Relaxed crystal structures

Sr6La2Al5Ta3O24 (R-3m), relaxed in r2SCAN:
{"group": "R-3m", "cell": {"a": 5.466, "c": 53.711}, "sites": [["Sr", "6c", 0, 0, 0.06], ["Sr", "6c", 0, 0, 0.1877], ["Sr", "6c", 0, 0, 0.437], ["La", "6c", 0, 0, 0.3145], ["Al", "3a", 0, 0, 0], ["Al", "6c", 0, 0, 0.1246], ["Al", "6c", 0, 0, 0.3737], ["Ta", "3b", 0, 0, 0.5], ["Ta", "6c", 0, 0, 0.2504], ["O", "18h", 0.1636, 0.8364, 0.1453], ["O", "18h", 0.1645, 0.8355, 0.6467], ["O", "18h", 0.1637, 0.8363, 0.8959], ["O", "18h", 0.1647, 0.8353, 0.3944]]}
